Relaxed structures: R-3m As(0001) on I-42m Cu2HgGeS4(110)

10 cells of As(0001) on 3 of Cu2HgGeS4(110), with [10-10] along [1-11]; the film is strained by +1.9% and −2.8% in the plane and +1.4% along its normal. The learned potential PET-MAD placed the film on the substrate, for up to three pairs of terminations. DFT then relaxed up to 6 Å on each side of the interface, with the rest of the substrate held and the rest of the film rigid, and the same atoms of each slab alone.

The interface (As80Cu36Ge18Hg18S72), relaxed in r2SCAN+rVV10:
224
Lattice="6.5057 0 0 0.8929 18.6927 0 0 0 51.2" pbc="T T F"
S 5.654 0.709 6.635
S 3.783 6.94 6.635
S 1.912 13.171 6.635
Cu 3.713 0.481 7.422
Cu 1.842 6.712 7.422
Cu 6.476 12.942 7.422
Ge 6.45 0.008 8.515
S 4.916 4.013 8.515
Ge 4.579 6.239 8.515
S 3.045 10.244 8.515
Ge 2.708 12.47 8.515
S 1.174 16.474 8.515
S 2.125 0.643 8.812
S 6.76 6.874 8.812
S 4.889 13.104 8.812
Hg 2.739 3.097 9.034
Hg 0.869 9.328 9.034
Hg 5.503 15.559 9.034
S 5.414 0.829 10.382
S 3.543 7.06 10.382
S 1.672 13.291 10.382
Cu 5.505 3.138 10.544
Cu 3.634 9.368 10.544
Cu 1.763 15.599 10.544
Cu 1.454 6.194 10.665
Cu 6.089 12.425 10.665
Cu 4.218 18.656 10.665
S 1.155 3.945 10.808
S 5.79 10.176 10.808
S 3.919 16.407 10.808
Hg 0 0 12.549
S 2.41 0.869 12.549
Ge 2.317 3.115 12.549
S 4.495 3.673 12.549
Hg 4.635 6.231 12.549
S 0.539 7.1 12.549
Ge 0.446 9.346 12.549
S 2.625 9.904 12.549
Hg 2.764 12.462 12.549
S 5.173 13.331 12.549
Ge 5.081 15.577 12.549
S 7.259 16.135 12.549
S 1.182 3.96 14.296
S 5.817 10.191 14.296
S 3.946 16.422 14.296
Cu 3.253 0 14.49
Cu 5.57 3.115 14.49
Cu 1.382 6.231 14.49
Cu 3.699 9.346 14.49
Cu 6.017 12.462 14.49
Cu 1.828 15.577 14.49
S 5.37 0.844 14.684
S 3.5 7.075 14.684
S 1.629 13.306 14.684
Ge 0 0 16.432
S 2.178 0.558 16.432
Hg 2.317 3.115 16.432
S 4.727 3.984 16.432
Ge 4.635 6.231 16.432
S 6.813 6.789 16.432
Hg 0.447 9.346 16.432
S 2.856 10.215 16.432
Ge 2.764 12.462 16.432
S 4.942 13.019 16.432
Hg 5.081 15.577 16.432
S 0.985 16.446 16.432
S 5.37 0.844 18.179
S 3.5 7.075 18.179
S 1.629 13.306 18.179
Cu 3.253 0 18.373
Cu 5.57 3.115 18.373
Cu 1.382 6.231 18.373
Cu 3.699 9.346 18.373
Cu 6.017 12.462 18.373
Cu 1.828 15.577 18.373
S 1.182 3.96 18.567
S 5.817 10.191 18.567
S 3.946 16.422 18.567
Hg 0 0 20.315
S 2.41 0.869 20.315
Ge 2.317 3.115 20.315
S 4.495 3.673 20.315
Hg 4.635 6.231 20.315
S 0.539 7.1 20.315
Ge 0.447 9.346 20.315
S 2.625 9.904 20.315
Hg 2.764 12.462 20.315
S 5.173 13.331 20.315
Ge 5.081 15.577 20.315
S 7.259 16.135 20.315
S 1.182 3.96 22.062
S 5.817 10.191 22.062
S 3.946 16.422 22.062
Cu 3.253 0 22.256
Cu 5.57 3.115 22.256
Cu 1.382 6.231 22.256
Cu 3.699 9.346 22.256
Cu 6.017 12.462 22.256
Cu 1.828 15.577 22.256
S 5.37 0.844 22.45
S 3.5 7.075 22.45
S 1.629 13.306 22.45
Ge 0 0 24.197
S 2.178 0.558 24.197
Hg 2.317 3.115 24.197
S 4.727 3.984 24.197
Ge 4.635 6.231 24.197
S 6.813 6.789 24.197
Hg 0.446 9.346 24.197
S 2.856 10.215 24.197
Ge 2.764 12.462 24.197
S 4.942 13.019 24.197
Hg 5.081 15.577 24.197
S 0.985 16.446 24.197
S 5.363 0.839 25.968
S 3.514 7.065 25.965
S 1.64 13.28 25.987
Cu 3.832 9.329 26.09
Cu 1.832 15.544 26.126
Cu 3.2 0.065 26.207
Cu 5.519 3.119 26.179
S 1.133 3.998 26.241
Cu 1.329 6.31 26.236
Cu 5.957 12.537 26.228
S 5.941 10.225 26.327
S 3.926 16.453 26.264
Hg 5.044 6.121 27.803
Hg 3.15 12.281 27.764
Hg 1.264 18.557 27.78
S 7.193 16.129 28.026
Ge 2.132 3.146 28.058
S 4.368 3.712 28.078
Ge 0.566 9.427 28.123
S 2.85 9.81 28.123
Ge 4.948 15.64 28.084
S 2.513 0.935 28.199
S 5.269 13.427 28.224
S 0.687 7.179 28.27
S 1.128 3.983 29.784
S 6.328 10.552 29.803
S 4.039 16.605 29.796
Cu 4.133 10.325 29.85
Cu 1.867 16.297 29.86
Cu 5.463 3.511 30.022
As 4.652 14.551 32.041
As 0.788 1.5 32.09
As 4.298 3.408 32.141
As 1.274 12.698 32.076
As 4.896 18.394 32.122
As 4.255 7.084 32.226
As 1.131 8.932 32.167
As 4.286 10.81 32.206
As 1.46 16.46 32.155
As 0.966 5.355 32.306
As 2.012 3.341 33.357
As 5.438 8.947 33.422
As 5.625 12.683 33.4
As 2.491 14.536 33.364
As 5.78 16.422 33.383
As 2.719 18.323 33.404
As 5.198 1.5 33.485
As 2.163 10.834 33.487
As 5.309 5.246 33.565
As 2.155 7.141 33.634
As 2.941 1.37 35.84
As 6.29 3.242 35.833
As 3.122 5.113 35.841
As 3.295 8.848 35.844
As 6.632 10.724 35.847
As 3.479 12.588 35.847
As 6.818 14.451 35.834
As 3.651 16.328 35.839
As 7.001 18.196 35.842
As 6.463 6.984 35.853
As 0.78 1.347 37.124
As 4.122 3.216 37.124
As 0.959 5.086 37.124
As 4.301 6.955 37.124
As 1.137 8.824 37.124
As 4.479 10.694 37.124
As 1.316 12.563 37.124
As 4.658 14.432 37.124
As 1.494 16.301 37.124
As 4.836 18.171 37.124
As 5.114 1.356 39.46
As 1.95 3.225 39.46
As 5.293 5.094 39.46
As 2.129 6.964 39.46
As 5.471 8.833 39.46
As 2.308 10.702 39.46
As 5.65 12.571 39.46
As 2.486 14.441 39.46
As 5.828 16.31 39.46
As 2.665 18.179 39.46
As 2.949 1.333 40.745
As 6.291 3.202 40.745
As 3.128 5.072 40.745
As 6.47 6.941 40.745
As 3.306 8.81 40.745
As 6.648 10.68 40.745
As 3.485 12.549 40.745
As 6.827 14.418 40.745
As 3.664 16.287 40.745
As 7.006 18.157 40.745
As 0.772 1.245 43.145
As 4.114 3.114 43.145
As 0.95 4.984 43.145
As 4.292 6.853 43.145
As 1.129 8.722 43.145
As 4.471 10.591 43.145
As 1.307 12.461 43.145
As 4.65 14.33 43.145
As 1.486 16.199 43.145
As 4.828 18.068 43.145
As 5.114 1.225 44.447
As 1.95 3.094 44.447
As 5.292 4.963 44.447
As 2.129 6.832 44.447
As 5.471 8.702 44.447
As 2.307 10.571 44.447
As 5.649 12.44 44.447
As 2.486 14.309 44.447
As 5.828 16.179 44.447
As 2.665 18.048 44.447

The strained slab of R-3m As(0001) alone (As80), relaxed in r2SCAN+rVV10:
80
Lattice="6.5057 0 0 0.8929 18.6927 0 0 0 25.6" pbc="T T F"
As 0.769 1.502 6.672
As 4.112 3.371 6.673
As 0.949 5.24 6.673
As 4.291 7.11 6.673
As 1.128 8.98 6.673
As 4.471 10.85 6.672
As 1.307 12.718 6.671
As 4.648 14.587 6.672
As 1.483 16.456 6.672
As 4.825 18.326 6.673
As 5.111 1.484 7.978
As 1.948 3.353 7.977
As 5.29 5.222 7.977
As 2.127 7.092 7.978
As 5.468 8.962 7.977
As 2.307 10.832 7.978
As 5.649 12.701 7.977
As 2.484 14.569 7.978
As 5.825 16.439 7.979
As 2.66 18.307 7.978
As 2.933 1.37 10.427
As 6.276 3.239 10.426
As 3.112 5.108 10.426
As 6.455 6.978 10.427
As 3.291 8.847 10.427
As 6.633 10.716 10.426
As 3.469 12.586 10.426
As 6.811 14.455 10.426
As 3.648 16.324 10.427
As 6.99 18.193 10.427
As 0.774 1.342 11.711
As 4.116 3.211 11.711
As 0.953 5.08 11.711
As 4.295 6.95 11.711
As 1.131 8.819 11.711
As 4.473 10.688 11.711
As 1.31 12.557 11.711
As 4.652 14.427 11.711
As 1.488 16.296 11.711
As 4.83 18.165 11.711
As 5.108 1.35 14.047
As 1.945 3.22 14.047
As 5.287 5.089 14.047
As 2.123 6.958 14.047
As 5.465 8.827 14.047
As 2.302 10.697 14.047
As 5.644 12.566 14.047
As 2.48 14.435 14.047
As 5.822 16.305 14.047
As 2.659 18.174 14.047
As 2.943 1.328 15.331
As 6.285 3.197 15.331
As 3.122 5.066 15.331
As 6.464 6.936 15.331
As 3.3 8.805 15.331
As 6.643 10.674 15.331
As 3.479 12.543 15.331
As 6.821 14.413 15.331
As 3.658 16.282 15.331
As 7 18.151 15.331
As 0.766 1.24 17.732
As 4.108 3.109 17.732
As 0.944 4.978 17.732
As 4.287 6.847 17.732
As 1.123 8.717 17.732
As 4.465 10.586 17.732
As 1.302 12.455 17.732
As 4.644 14.325 17.732
As 1.48 16.194 17.732
As 4.822 18.063 17.732
As 5.108 1.219 19.034
As 1.944 3.088 19.034
As 5.286 4.958 19.034
As 2.123 6.827 19.034
As 5.465 8.696 19.034
As 2.301 10.566 19.034
As 5.644 12.435 19.034
As 2.48 14.304 19.034
As 5.822 16.173 19.034
As 2.659 18.043 19.034
